Relaxed structures from a DFT study of N on O's site in amorphous In-Zn oxide (In:Zn = 1:1)

They can include metastable forms and reference structures, such as a clean host or a free molecule. Learned potentials proposed many of the starting structures, and made any amorphous part.

A periodic cell (In36NO89Zn36, charge +1), relaxed in r2SCAN:
162
Lattice="12.8171 0 0 0 12.8171 0 0 0 12.8171" pbc="T T T"
O 12.77 1.061 0
O 6.618 0.532 0.074
In 1.906 2.124 0.119
O 1.258 6.091 0.231
O 11.194 6.111 0.241
Zn 6.831 7.303 0.214
O 12.7 8.968 0.391
O 4.03 2.586 0.588
O 4.503 10.354 0.572
In 7.999 2.105 0.66
O 9.751 3.311 0.651
In 5.482 4.337 0.898
O 7.343 9.092 0.855
Zn 11.33 10.162 0.897
O 1.056 11.355 0.894
Zn 12.691 7.149 1.034
In 6.383 11.361 1.032
In 3.11 11.894 1.172
Zn 9.561 12.359 1.287
O 0.927 3.555 1.372
Zn 2.337 4.893 1.443
O 6.484 5.998 1.539
O 2.764 7.962 1.526
In 9.879 5.079 1.631
Zn 1.271 9.506 1.692
O 11.3 11.884 1.92
O 2.327 0.897 2.038
In 0.274 0.206 2.069
O 6.343 2.828 2.153
O 8.174 11.333 2.165
O 4.969 12.44 2.316
In 4.483 1.666 2.415
O 9.151 6.986 2.445
In 4.232 9.068 2.369
In 8.413 9.159 2.612
O 10.564 9.342 2.629
O 8.719 1.347 2.719
O 2.688 10.418 2.797
O 0.276 7.835 2.881
O 11.401 5.156 3.118
Zn 7.514 6.022 3.2
O 5.907 9.767 3.24
In 0.093 3.616 3.304
Zn 2.038 7.196 3.31
O 8.633 4.425 3.386
N 2.709 5.325 3.368
In 11.103 7.416 3.415
O 12.22 1.622 3.451
Zn 7.602 2.775 3.682
Zn 8.158 12.569 3.719
In 11.311 10.94 3.821
Zn 10.316 1.467 3.908
O 0.406 11.855 4.022
Zn 5.184 11.486 4.052
O 1.792 4.507 4.201
O 4.189 2.178 4.317
O 3.691 7.922 4.402
O 6.28 6.508 4.635
Zn 2.04 10.858 4.565
O 9.979 12.396 4.585
Zn 6.072 8.43 4.709
O 8.186 8.946 4.661
In 4.225 5.814 4.811
O 6.821 12.074 4.944
In 10.12 4.804 4.96
Zn 0.163 0.605 5.141
Zn 3.312 0.782 5.236
O 10.537 6.844 5.287
O 3.707 11.726 5.327
O 10.056 2.705 5.393
O 12.366 3.864 5.421
O 7.038 2.073 5.458
O 11.118 9.928 5.602
O 1.39 9.427 5.673
O 1.657 1.51 5.83
Zn 5.234 2.689 5.827
Zn 7.439 10.447 5.786
O 5.757 9.565 6.22
O 5.135 4.545 6.312
In 1.131 4.81 6.348
In 9.545 8.442 6.29
O 8.465 4.848 6.365
O 2.652 6.201 6.443
In 2.949 8.296 6.478
Zn 7.021 0.305 6.616
In 6.827 6.017 6.724
In 10.27 11.925 6.669
O 11.895 0.467 6.784
In 8.453 2.835 6.822
In 11.673 2.606 6.982
In 12.636 9.445 6.986
Zn 4.69 11.181 7.002
O 8.842 10.446 7.1
O 4.297 1.524 7.193
O 8.882 0.62 7.287
O 5.012 6.939 7.447
O 7.97 7.627 7.438
In 2.266 1.691 7.789
O 11.091 8.229 7.788
O 3.653 9.707 7.837
O 2.279 3.853 7.949
O 12.448 4.922 7.9
O 6.239 11.903 7.908
Zn 5.608 8.758 7.95
In 4.019 5.094 8.073
O 11.658 10.975 8.226
O 10.105 3.017 8.269
O 1.226 8.475 8.351
O 0.268 2.053 8.564
O 7.211 2.447 8.569
Zn 7.805 10.967 8.717
Zn 5.332 1.871 8.763
In 11.81 6.67 8.945
O 2.027 12.68 8.88
In 12.65 12.729 8.99
In 9.127 1.364 9.292
Zn 10.723 9.597 9.31
In 2.242 10.161 9.383
O 6.841 5.767 9.519
In 8.191 7.411 9.504
O 4.862 3.715 9.602
In 0.668 3.873 9.572
Zn 1.869 7.152 9.68
O 9.966 6.075 9.811
O 6.145 8.604 9.757
O 8.837 9.518 9.753
Zn 10.171 4.167 9.886
O 3.502 6.107 9.942
O 8.375 12.372 10.041
O 11.047 0.608 10.232
In 7.026 3.823 10.205
Zn 5.32 6.841 10.17
O 0.491 5.923 10.26
O 5.152 0.872 10.425
O 3.848 10.922 10.377
Zn 3.409 12.78 10.374
O 0.529 11.005 10.496
O 11.513 8.28 10.555
O 8.931 2.914 10.745
O 11.809 3.727 11.026
Zn 3.576 4.293 10.998
Zn 6.704 12.623 10.956
O 1.974 3.257 11.126
O 2.16 8.55 11.064
Zn 9.953 12.174 11.242
Zn 0.241 9.161 11.328
In 5.028 9.641 11.366
Zn 10.338 7.021 11.597
O 8.387 7.447 11.699
O 6.713 10.839 11.739
In 8.384 9.569 11.83
O 5.069 7.64 12.049
Zn 0.814 12.209 11.968
O 2.657 0.245 12.138
Zn 5.211 1.758 12.13
In 11.01 2.122 12.111
Zn 12.736 5.089 12.087
O 6.553 3.332 12.196
In 3.017 7.136 12.424
O 9.989 10.704 12.441
O 9.51 0.744 12.646
O 3.78 5.167 12.814

A periodic cell (In36NO89Zn36, charge +1), relaxed in HSE06:
162
Lattice="12.8171 0 0 0 12.8171 0 0 0 12.8171" pbc="T T T"
O 12.763 1.075 0
O 3.801 5.168 0.012
O 6.639 0.521 0.085
In 1.897 2.127 0.119
O 1.277 6.088 0.229
O 11.202 6.101 0.245
Zn 6.843 7.312 0.197
O 12.69 8.971 0.389
O 4.027 2.578 0.585
O 9.738 3.318 0.648
O 4.5 10.385 0.562
In 8.005 2.094 0.682
In 5.502 4.321 0.873
O 7.359 9.094 0.866
Zn 11.313 10.152 0.907
O 1.056 11.368 0.881
Zn 12.706 7.145 1.024
In 6.38 11.369 1.031
In 3.1 11.912 1.162
Zn 9.567 12.326 1.259
O 0.956 3.541 1.412
Zn 2.35 4.889 1.454
O 6.509 5.974 1.492
O 2.765 7.981 1.517
In 9.896 5.07 1.637
Zn 1.272 9.521 1.661
O 11.302 11.877 1.926
O 2.314 0.894 2.021
In 0.264 0.21 2.058
O 6.328 2.826 2.148
O 8.166 11.331 2.156
In 4.215 9.108 2.338
O 4.96 12.451 2.299
In 4.468 1.669 2.406
O 9.173 6.977 2.438
In 8.422 9.16 2.614
O 10.56 9.344 2.648
O 8.711 1.358 2.73
O 2.673 10.43 2.779
O 0.254 7.804 2.878
O 11.39 5.123 3.142
Zn 7.5 6.023 3.165
O 5.873 9.764 3.233
In 0.11 3.617 3.33
Zn 2.039 7.204 3.291
O 12.225 1.629 3.441
O 8.619 4.432 3.374
N 2.708 5.335 3.388
In 11.096 7.408 3.416
Zn 7.588 2.777 3.679
Zn 8.178 12.559 3.711
In 11.311 10.946 3.825
Zn 10.32 1.481 3.906
Zn 5.195 11.505 4.036
O 0.393 11.861 4.005
O 1.782 4.561 4.212
O 4.208 2.13 4.31
O 3.66 7.938 4.437
O 6.252 6.514 4.608
Zn 2.035 10.878 4.55
O 9.992 12.404 4.585
Zn 6.034 8.44 4.692
O 8.177 8.938 4.651
In 4.195 5.839 4.827
In 10.079 4.813 4.941
O 6.838 12.058 4.935
Zn 0.161 0.612 5.131
Zn 3.343 0.763 5.276
O 10.51 6.841 5.271
O 3.722 11.7 5.321
O 10.064 2.735 5.389
O 12.429 3.824 5.447
O 7.039 2.08 5.47
O 11.105 9.939 5.599
O 1.34 9.476 5.677
O 1.675 1.447 5.848
Zn 5.227 2.7 5.816
Zn 7.426 10.427 5.798
O 5.771 9.518 6.247
O 5.102 4.556 6.276
O 8.437 4.828 6.338
In 9.542 8.445 6.286
In 1.145 4.826 6.37
O 2.662 6.228 6.479
In 2.85 8.319 6.464
Zn 7.029 0.301 6.6
In 6.841 6.03 6.661
In 10.267 11.933 6.662
O 11.883 0.474 6.779
In 8.456 2.831 6.821
In 11.668 2.608 6.973
In 12.607 9.473 6.996
Zn 4.7 11.129 6.988
O 8.853 10.45 7.092
O 4.291 1.556 7.208
O 8.889 0.625 7.286
O 8.021 7.575 7.449
O 5.116 6.84 7.559
In 2.259 1.714 7.787
O 11.096 8.232 7.773
O 3.634 9.662 7.83
O 12.468 4.967 7.896
O 6.246 11.881 7.876
O 2.284 3.865 7.957
Zn 5.552 8.709 7.97
In 4.047 5.063 8.086
O 10.106 3.025 8.249
O 11.655 10.991 8.224
O 1.216 8.472 8.334
O 0.255 2.084 8.542
O 7.224 2.459 8.576
Zn 7.814 10.974 8.71
Zn 5.341 1.875 8.778
In 11.8 6.68 8.941
O 2.006 12.742 8.897
In 12.652 12.749 8.966
In 9.142 1.372 9.281
Zn 10.708 9.587 9.296
In 2.242 10.102 9.406
In 8.185 7.408 9.518
O 4.877 3.716 9.617
In 0.656 3.879 9.568
O 6.886 5.771 9.724
Zn 1.863 7.125 9.673
O 9.977 6.079 9.81
O 6.139 8.606 9.771
O 8.829 9.522 9.757
Zn 10.18 4.169 9.88
O 3.5 6.095 9.946
O 8.377 12.392 10.032
O 11.056 0.606 10.211
In 7.043 3.804 10.23
Zn 5.32 6.833 10.188
O 0.471 5.918 10.255
O 5.152 0.856 10.43
O 3.839 10.895 10.363
Zn 3.405 12.76 10.37
O 11.516 8.281 10.54
O 0.557 10.995 10.483
O 8.951 2.905 10.73
O 11.81 3.718 11.027
Zn 3.56 4.299 11.002
Zn 6.717 12.627 10.967
O 1.948 3.28 11.14
O 2.149 8.52 11.058
Zn 9.947 12.198 11.236
Zn 0.234 9.164 11.326
In 5.04 9.649 11.363
Zn 10.349 7.017 11.595
O 8.419 7.486 11.707
O 6.717 10.837 11.75
In 8.386 9.582 11.831
Zn 0.824 12.218 11.955
O 2.658 0.255 12.136
Zn 5.221 1.734 12.143
In 11.004 2.135 12.115
Zn 12.745 5.097 12.075
O 5.052 7.671 12.067
O 6.57 3.291 12.204
In 3.025 7.13 12.429
O 9.982 10.719 12.441
O 9.522 0.757 12.653

A periodic cell (In36NO89Zn36, net moment 1 μB), relaxed in r2SCAN:
162
Lattice="12.8171 0 0 0 12.8171 0 0 0 12.8171" pbc="T T T"
O 6.634 0.489 0.038
O 12.764 1.129 0.071
Zn 6.878 7.298 0.143
In 1.913 2.136 0.182
O 1.282 5.976 0.205
O 11.217 6.114 0.277
O 12.703 8.907 0.343
O 4.491 10.37 0.526
O 4.014 2.523 0.566
In 7.985 2.098 0.655
O 9.755 3.299 0.666
O 7.364 9.091 0.823
Zn 11.373 10.148 0.869
O 1.027 11.331 0.928
In 5.466 4.345 0.969
In 6.371 11.348 0.991
Zn 12.815 7.099 1.069
O 6.939 5.784 1.247
In 3.09 11.863 1.186
O 2.723 7.918 1.338
Zn 9.557 12.34 1.291
Zn 2.471 4.948 1.412
In 9.842 5.079 1.618
Zn 1.315 9.423 1.611
O 1.136 3.561 1.652
O 11.304 11.878 1.916
In 0.279 0.194 2.121
O 2.325 0.848 2.077
O 6.384 2.69 2.11
In 4.193 8.952 2.201
O 8.147 11.329 2.166
O 4.958 12.419 2.297
In 4.475 1.661 2.411
N 4.039 4.879 2.539
O 9.178 6.976 2.48
In 8.407 9.156 2.588
O 10.545 9.35 2.601
O 8.769 1.335 2.764
O 2.694 10.311 2.789
O 0.238 7.839 2.894
Zn 7.465 6.015 3.088
O 11.368 5.099 3.196
O 5.82 9.663 3.167
In 0.16 3.665 3.441
O 8.558 4.395 3.358
In 11.079 7.424 3.41
O 12.25 1.617 3.495
Zn 7.56 2.72 3.663
Zn 8.165 12.559 3.723
In 11.302 10.926 3.807
Zn 10.347 1.502 3.936
Zn 5.148 11.39 3.98
Zn 1.667 7.505 4.128
O 0.411 11.769 4.078
O 4.152 2.143 4.327
In 4.105 5.621 4.476
O 6.255 6.46 4.511
O 3.709 7.75 4.462
O 1.898 5.605 4.637
Zn 5.997 8.368 4.631
O 8.133 8.943 4.638
Zn 2.037 10.721 4.575
O 9.99 12.393 4.596
In 9.926 4.877 4.904
O 6.77 12.061 4.893
Zn 0.142 0.577 5.167
Zn 3.422 0.644 5.227
O 10.48 6.848 5.286
O 3.721 11.575 5.3
O 10.161 2.832 5.406
O 7.005 2.101 5.478
O 0.05 3.625 5.491
O 1.441 9.045 5.537
O 11.146 9.85 5.555
Zn 7.36 10.437 5.745
Zn 5.181 2.728 5.833
O 1.75 1.156 5.89
O 4.914 4.607 6.218
O 5.686 9.471 6.197
In 9.498 8.458 6.278
O 8.361 4.829 6.373
In 1.155 5.045 6.521
In 3.265 8.222 6.538
Zn 6.965 0.302 6.574
In 6.709 5.987 6.565
In 10.26 11.95 6.674
O 11.846 0.535 6.795
In 8.479 2.807 6.818
In 12.648 9.38 6.921
In 11.738 2.697 7.003
O 8.811 10.446 7.024
Zn 4.664 11.104 7.056
O 4.335 1.499 7.184
O 8.835 0.623 7.261
O 5.003 6.973 7.395
O 7.859 7.616 7.411
O 2.305 6.559 7.458
In 2.28 1.677 7.775
O 11.027 8.2 7.76
O 3.447 9.815 7.799
O 6.26 11.831 7.846
O 12.34 4.881 7.899
Zn 6.003 8.649 7.882
O 2.291 3.834 7.971
In 3.981 5.159 8.128
O 11.614 11.009 8.166
O 10.103 2.999 8.259
O 0.29 2.053 8.583
O 7.236 2.454 8.59
O 0.869 8.778 8.6
Zn 7.833 10.959 8.693
Zn 5.347 1.891 8.755
O 2.007 12.685 8.927
In 11.816 6.706 8.963
In 12.623 12.744 8.99
In 9.123 1.363 9.292
Zn 10.772 9.605 9.278
Zn 1.924 7.201 9.394
In 2.152 10.295 9.391
O 4.881 3.721 9.536
In 8.254 7.36 9.491
In 0.699 3.862 9.592
O 6.872 5.763 9.595
O 6.176 8.587 9.745
O 8.859 9.507 9.69
O 9.989 6.059 9.822
Zn 10.185 4.157 9.861
O 3.557 6.149 10.021
O 8.385 12.359 10.024
O 11.034 0.637 10.246
In 7.035 3.814 10.245
O 0.55 5.95 10.189
Zn 5.374 6.83 10.253
Zn 3.391 -0.001 10.422
O 5.151 0.875 10.407
O 3.83 10.957 10.357
O 11.471 8.28 10.564
O 0.421 11.076 10.552
O 8.962 2.908 10.759
Zn 6.697 12.61 10.928
O 11.816 3.743 11.016
Zn 3.614 4.225 10.96
O 2.172 8.525 10.952
O 1.981 3.221 11.149
Zn 0.272 9.109 11.257
In 4.993 9.644 11.308
Zn 9.964 12.184 11.251
Zn 10.363 7.042 11.643
O 8.444 7.483 11.663
O 6.702 10.818 11.69
In 8.391 9.588 11.774
Zn 12.703 5.172 11.996
Zn 0.764 12.24 12.021
Zn 5.223 1.739 12.136
In 10.991 2.143 12.117
O 5.111 7.694 12.082
O 2.611 0.232 12.171
O 6.534 3.285 12.204
In 3.012 7.059 12.239
O 9.987 10.71 12.448
O 3.896 5.167 12.615
O 9.508 0.74 12.66

A periodic cell (In36NO89Zn36, net moment 1 μB), relaxed in HSE06:
162
Lattice="12.8171 0 0 0 12.8171 0 0 0 12.8171" pbc="T T T"
O 12.807 1.119 0.107
Zn 6.894 7.345 0.131
In 1.926 2.149 0.246
O 1.244 6.039 0.209
In 8 2.297 0.293
O 11.208 6.118 0.25
O 12.68 8.962 0.383
O 4.587 10.525 0.468
O 4.017 2.543 0.59
O 9.79 3.358 0.629
O 7.396 9.148 0.788
Zn 11.306 10.222 0.857
O 1.072 11.354 0.937
In 6.462 11.543 0.9
In 5.434 4.405 1.004
Zn 12.736 7.138 1.093
In 3.123 11.922 1.196
O 6.796 5.913 1.319
O 2.755 7.983 1.309
Zn 2.434 4.983 1.401
Zn 9.582 12.699 1.531
Zn 1.345 9.45 1.592
O 1.151 3.559 1.697
In 9.977 5.082 1.705
O 11.297 11.939 1.928
O 6.451 2.703 2.002
In 4.298 9.047 1.957
O 2.347 0.854 2.105
O 8.151 11.422 2.137
In 0.311 0.169 2.159
O 5.038 12.472 2.268
In 4.55 1.699 2.406
O 9.266 6.96 2.533
O 10.487 9.432 2.531
N 3.997 4.877 2.579
In 8.36 9.222 2.575
O 2.794 10.334 2.734
O 8.9 1.297 2.887
O 0.18 7.805 2.924
Zn 7.493 6.076 3.11
O 5.817 9.553 3.174
O 8.555 4.411 3.322
O 11.399 4.923 3.287
O 12.3 1.592 3.527
In 0.234 3.647 3.527
Zn 7.616 2.702 3.559
In 11.03 7.662 3.593
In 11.306 10.917 3.804
Zn 8.21 12.537 3.804
Zn 5.232 11.349 3.906
Zn 10.429 1.512 4.074
Zn 1.622 7.459 4.139
O 0.404 11.742 4.07
O 4.158 2.118 4.314
In 4.052 5.569 4.525
O 6.208 6.473 4.514
Zn 2.084 10.746 4.518
O 1.787 5.518 4.622
O 8.307 8.938 4.593
O 3.617 7.643 4.694
Zn 5.601 8.313 4.676
O 10.052 12.341 4.674
In 9.875 4.865 4.885
O 6.813 11.983 4.92
Zn 0.164 0.611 5.188
Zn 3.494 0.613 5.241
O 3.814 11.523 5.235
O 10.485 6.753 5.342
O 11.257 9.443 5.266
O 7.029 2.077 5.427
O 10.19 2.868 5.494
O 1.434 9.09 5.491
O 0.281 3.294 5.58
Zn 7.444 10.306 5.689
Zn 5.218 2.732 5.801
O 1.807 0.69 6.028
O 4.86 4.586 6.225
O 5.797 9.444 6.206
O 8.262 4.809 6.314
In 9.515 8.386 6.295
In 1.152 4.918 6.525
In 6.686 6.067 6.549
Zn 6.967 0.273 6.563
In 2.989 8.206 6.684
In 10.233 12.047 6.748
O 11.829 0.571 6.83
In 8.437 2.831 6.821
In 12.62 9.38 6.843
Zn 4.745 11.067 6.936
O 8.918 10.443 6.986
O 4.319 1.513 7.149
In 11.703 2.717 7.087
O 8.808 0.671 7.277
O 7.93 7.56 7.411
O 2.235 6.439 7.492
O 4.975 6.914 7.463
In 2.255 1.624 7.748
O 11.096 8.171 7.744
O 12.296 4.805 7.828
O 3.699 9.694 7.9
O 6.274 11.825 7.867
O 2.281 3.764 8.013
Zn 5.641 8.71 7.97
In 3.953 5.137 8.14
O 11.648 10.968 8.075
O 10.038 3.023 8.329
O 1.116 8.823 8.339
O 0.294 2.016 8.614
O 7.19 2.48 8.569
Zn 7.863 10.935 8.641
Zn 5.298 1.911 8.728
In 11.712 6.582 8.909
O 2.003 12.662 8.958
In 12.627 12.712 8.995
Zn 10.771 9.557 9.246
In 9.097 1.392 9.316
Zn 1.835 7.153 9.417
In 2.193 10.272 9.393
O 4.822 3.731 9.54
In 8.18 7.393 9.477
In 0.696 3.795 9.623
O 6.82 5.812 9.662
O 8.857 9.499 9.65
O 9.92 6.025 9.826
O 6.167 8.601 9.772
Zn 10.106 4.12 9.991
O 3.511 6.158 10.045
O 8.402 12.379 9.985
O 0.472 5.876 10.123
O 11.038 0.652 10.23
In 6.937 3.858 10.175
Zn 5.315 6.86 10.291
O 5.107 0.902 10.379
O 3.794 10.942 10.428
Zn 3.371 12.81 10.434
O 11.512 8.212 10.491
O 0.429 11.068 10.534
O 8.787 2.89 10.824
Zn 6.675 12.645 10.802
O 2.068 8.498 10.91
O 11.79 3.715 11.036
Zn 3.57 4.267 10.994
O 1.942 3.258 11.225
Zn 0.207 9.133 11.3
In 5.074 9.7 11.303
Zn 9.948 12.232 11.277
Zn 10.338 7.043 11.612
O 8.432 7.525 11.638
In 8.428 9.621 11.746
O 6.764 10.885 11.654
Zn 12.69 5.2 11.984
Zn 0.81 12.223 12.024
Zn 5.183 1.795 12.1
O 6.418 3.422 12.143
O 5.062 7.779 12.122
O 2.63 0.268 12.194
In 11.1 2.12 12.193
In 2.968 7.093 12.229
O 10.128 10.622 12.22
O 3.864 5.218 12.645
O 6.686 0.614 12.711
O 9.552 0.791 12.674

A periodic cell (In36NO89Zn36, charge -1), relaxed in r2SCAN:
162
Lattice="12.8171 0 0 0 12.8171 0 0 0 12.8171" pbc="T T T"
O 12.747 1.113 0.054
In 1.874 2.147 0.136
Zn 6.878 7.322 0.14
O 1.311 5.99 0.256
O 11.248 6.132 0.287
O 12.709 8.958 0.37
O 3.967 2.493 0.459
O 4.498 10.466 0.474
In 7.976 2.178 0.573
O 9.77 3.325 0.652
O 7.358 9.114 0.817
Zn 11.33 10.177 0.879
In 5.453 4.381 1.022
O 1.054 11.39 0.964
In 6.374 11.479 0.965
Zn 0.023 7.138 1.078
In 3.117 11.99 1.211
O 6.9 5.834 1.267
O 2.74 7.975 1.349
Zn 2.513 4.843 1.417
Zn 9.564 12.56 1.463
O 0.996 3.58 1.558
In 9.896 5.082 1.638
Zn 1.337 9.488 1.61
O 11.3 11.906 1.929
In 0.266 0.242 2.13
O 2.277 0.961 2.085
O 6.444 2.691 2.053
In 4.244 9.056 2.089
O 8.143 11.381 2.154
O 4.949 12.552 2.217
In 4.275 2.019 2.494
O 9.201 6.98 2.459
N 3.976 4.31 2.623
In 8.374 9.209 2.589
O 10.522 9.381 2.609
O 8.837 1.31 2.782
O 2.734 10.364 2.774
O 0.229 7.876 2.903
Zn 7.509 6.026 3.082
O 11.389 5.122 3.221
O 5.808 9.71 3.183
O 8.582 4.386 3.359
In 11.07 7.455 3.416
O 12.272 1.65 3.526
In 0.228 3.736 3.455
Zn 7.547 2.696 3.636
In 11.325 10.934 3.816
Zn 8.166 12.565 3.768
Zn 5.123 11.579 3.91
Zn 10.38 1.519 3.994
Zn 1.672 7.462 4.094
O 0.432 11.773 4.102
In 4.083 5.483 4.312
O 4.568 1.585 4.418
O 1.796 5.523 4.534
O 6.233 6.439 4.456
O 3.692 7.616 4.478
Zn 5.872 8.338 4.572
O 8.129 8.91 4.624
Zn 2.045 10.667 4.562
O 10.008 12.392 4.616
In 9.939 4.878 4.91
O 6.772 12.032 4.907
Zn 0.176 0.598 5.173
O 10.482 6.855 5.29
O 3.736 11.445 5.32
Zn 3.408 0.503 5.398
O 10.17 2.842 5.444
O 7.069 2.106 5.491
O 0.028 3.617 5.509
O 1.445 9 5.528
O 11.156 9.833 5.549
Zn 7.32 10.376 5.71
Zn 5.186 2.684 5.827
O 1.775 1.262 5.866
O 4.891 4.558 6.174
O 5.673 9.387 6.199
In 9.482 8.449 6.28
O 8.365 4.845 6.376
In 1.143 5.044 6.499
In 6.682 5.97 6.492
In 3.282 8.173 6.52
Zn 6.985 0.291 6.566
In 10.264 11.938 6.685
O 11.868 0.527 6.802
In 8.486 2.825 6.841
In 12.646 9.347 6.914
In 11.734 2.692 7.025
O 8.795 10.437 6.99
Zn 4.686 11.019 7.064
O 4.304 1.5 7.233
O 8.851 0.617 7.277
O 2.296 6.534 7.438
O 5.011 6.917 7.408
O 7.849 7.583 7.408
In 2.258 1.697 7.8
O 11.011 8.196 7.767
O 3.446 9.746 7.812
O 6.265 11.807 7.831
O 12.338 4.902 7.906
Zn 6.019 8.589 7.886
O 2.271 3.843 7.969
In 3.982 5.131 8.114
O 11.609 10.997 8.17
O 10.102 3.007 8.288
O 0.275 2.062 8.608
O 7.236 2.454 8.603
O 0.852 8.745 8.599
Zn 7.84 10.94 8.673
Zn 5.343 1.897 8.769
O 1.985 12.678 8.906
In 11.817 6.717 8.983
In 12.615 12.734 9.001
In 9.129 1.358 9.304
Zn 10.763 9.603 9.292
Zn 1.928 7.185 9.397
In 2.145 10.262 9.39
O 4.871 3.724 9.54
In 8.255 7.349 9.495
In 0.683 3.895 9.587
O 6.867 5.777 9.653
O 8.845 9.488 9.671
O 9.988 6.056 9.837
O 6.167 8.584 9.75
Zn 10.175 4.157 9.899
O 3.553 6.146 10.014
O 8.408 12.341 10.008
In 7.022 3.823 10.246
O 0.548 5.962 10.216
O 11.033 0.642 10.256
Zn 5.356 6.837 10.273
O 3.835 10.958 10.308
O 5.14 0.863 10.398
Zn 3.379 12.809 10.411
O 0.423 11.061 10.549
O 11.469 8.275 10.572
O 8.945 2.897 10.782
Zn 6.7 12.61 10.861
O 11.817 3.761 11.035
Zn 3.625 4.235 10.991
O 2.157 8.527 10.958
O 1.964 3.263 11.133
Zn 0.257 9.111 11.278
In 5.003 9.674 11.297
Zn 9.959 12.197 11.293
Zn 10.363 7.043 11.662
O 8.448 7.493 11.669
O 6.712 10.841 11.676
In 8.389 9.599 11.769
Zn 0.755 12.212 12.031
O 2.574 0.233 12.143
Zn 5.235 1.73 12.139
In 11.009 2.147 12.12
Zn 12.745 5.151 12.052
O 5.095 7.733 12.098
O 6.499 3.341 12.193
In 3.002 7.076 12.265
O 10.058 10.64 12.341
O 3.9 5.199 12.64
O 9.527 0.756 12.68
O 6.702 0.534 12.757

A periodic cell (In36NO89Zn36, charge -1), relaxed in HSE06:
162
Lattice="12.8171 0 0 0 12.8171 0 0 0 12.8171" pbc="T T T"
O 12.763 1.11 0.08
Zn 6.894 7.363 0.116
In 1.867 2.154 0.176
O 1.297 6.028 0.262
O 11.256 6.117 0.263
In 7.983 2.318 0.375
O 12.692 8.978 0.396
O 4.56 10.582 0.442
O 3.948 2.511 0.46
O 9.794 3.372 0.639
O 7.401 9.143 0.786
Zn 11.298 10.218 0.87
In 6.405 11.637 0.912
In 5.452 4.447 1.034
O 1.078 11.399 0.966
Zn 12.787 7.145 1.111
In 3.132 12.035 1.232
O 6.822 5.941 1.307
O 2.763 8.032 1.322
Zn 2.506 4.859 1.412
Zn 9.574 12.703 1.529
O 1.023 3.572 1.607
Zn 1.366 9.507 1.578
In 10.021 5.081 1.715
In 4.301 9.123 1.941
O 11.287 11.944 1.94
O 6.483 2.712 1.968
O 2.275 0.964 2.103
O 8.119 11.454 2.127
In 0.281 0.207 2.154
O 4.981 12.598 2.233
In 4.297 2.07 2.476
O 9.302 6.95 2.516
O 10.46 9.452 2.548
N 3.991 4.341 2.614
In 8.328 9.279 2.578
O 2.798 10.388 2.74
O 8.904 1.309 2.89
O 0.171 7.817 2.94
Zn 7.548 6.077 3.079
O 5.819 9.62 3.164
O 8.568 4.395 3.335
O 11.412 4.939 3.317
In 0.271 3.683 3.518
O 12.3 1.605 3.552
Zn 7.57 2.696 3.566
In 11.024 7.671 3.594
In 11.312 10.924 3.817
Zn 8.196 12.56 3.805
Zn 5.181 11.492 3.861
Zn 10.427 1.527 4.077
Zn 1.628 7.424 4.127
O 0.409 11.732 4.09
In 4.075 5.446 4.329
O 4.388 1.767 4.428
O 1.748 5.469 4.547
O 6.229 6.446 4.454
Zn 2.074 10.687 4.537
O 3.653 7.537 4.592
Zn 5.636 8.292 4.582
O 8.257 8.933 4.59
O 10.042 12.341 4.679
In 9.882 4.865 4.89
O 6.795 11.994 4.908
Zn 0.171 0.605 5.194
O 10.44 6.772 5.341
O 11.264 9.438 5.273
O 3.812 11.398 5.269
Zn 3.502 0.467 5.389
O 7.061 2.092 5.463
O 10.2 2.873 5.505
O 1.474 9.008 5.518
O 0.289 3.307 5.582
Zn 7.379 10.317 5.673
Zn 5.21 2.704 5.846
O 1.793 0.695 6.073
O 4.862 4.575 6.185
O 5.75 9.367 6.181
In 9.479 8.399 6.294
O 8.292 4.822 6.352
In 1.167 4.941 6.5
In 6.655 6.001 6.475
Zn 6.962 0.273 6.557
In 3.174 8.135 6.599
O 11.823 0.573 6.838
In 8.456 2.832 6.839
In 12.635 9.32 6.846
In 10.226 12.039 6.75
O 8.883 10.435 6.959
Zn 4.726 10.964 7.001
In 11.72 2.724 7.079
O 4.305 1.508 7.225
O 8.804 0.659 7.296
O 4.989 6.9 7.434
O 7.847 7.573 7.418
O 2.256 6.46 7.454
O 11.038 8.171 7.748
In 2.246 1.642 7.786
O 12.319 4.85 7.833
O 6.284 11.772 7.827
Zn 5.945 8.581 7.898
O 3.551 9.683 7.863
O 2.282 3.784 7.998
In 3.959 5.128 8.125
O 11.637 10.965 8.061
O 10.06 3.025 8.325
O 0.932 8.774 8.485
O 0.282 2.044 8.621
O 7.205 2.487 8.595
Zn 7.873 10.934 8.644
Zn 5.309 1.925 8.772
In 11.755 6.639 8.936
O 1.97 12.678 8.977
In 12.615 12.717 8.983
In 9.109 1.397 9.327
Zn 10.786 9.571 9.251
Zn 1.868 7.167 9.405
In 2.151 10.244 9.38
O 4.837 3.746 9.548
In 8.227 7.371 9.498
In 0.683 3.845 9.598
O 8.863 9.495 9.649
O 6.837 5.826 9.699
O 9.948 6.039 9.825
O 6.175 8.61 9.76
Zn 10.133 4.137 9.974
O 3.527 6.161 10.015
O 8.412 12.371 9.98
O 11.031 0.649 10.222
In 6.962 3.87 10.202
O 0.493 5.907 10.152
Zn 5.314 6.882 10.285
O 5.108 0.879 10.389
O 3.788 10.935 10.36
Zn 3.364 12.796 10.439
O 11.491 8.229 10.521
O 0.404 11.053 10.537
O 8.831 2.909 10.82
Zn 6.691 12.645 10.798
O 2.089 8.498 10.938
O 11.801 3.738 11.042
Zn 3.589 4.274 11.012
O 1.921 3.315 11.197
Zn 0.217 9.118 11.299
In 5.061 9.725 11.284
Zn 9.949 12.244 11.294
Zn 10.361 7.039 11.646
O 8.459 7.533 11.648
O 6.754 10.894 11.665
In 8.417 9.633 11.752
Zn 12.758 5.17 12.031
Zn 0.785 12.2 12.026
Zn 5.214 1.79 12.114
O 5.066 7.81 12.113
O 2.579 0.255 12.174
In 11.071 2.151 12.185
O 6.433 3.442 12.154
O 10.115 10.635 12.241
In 2.977 7.105 12.264
O 3.897 5.251 12.647
O 6.728 0.631 12.673
O 9.544 0.808 12.682
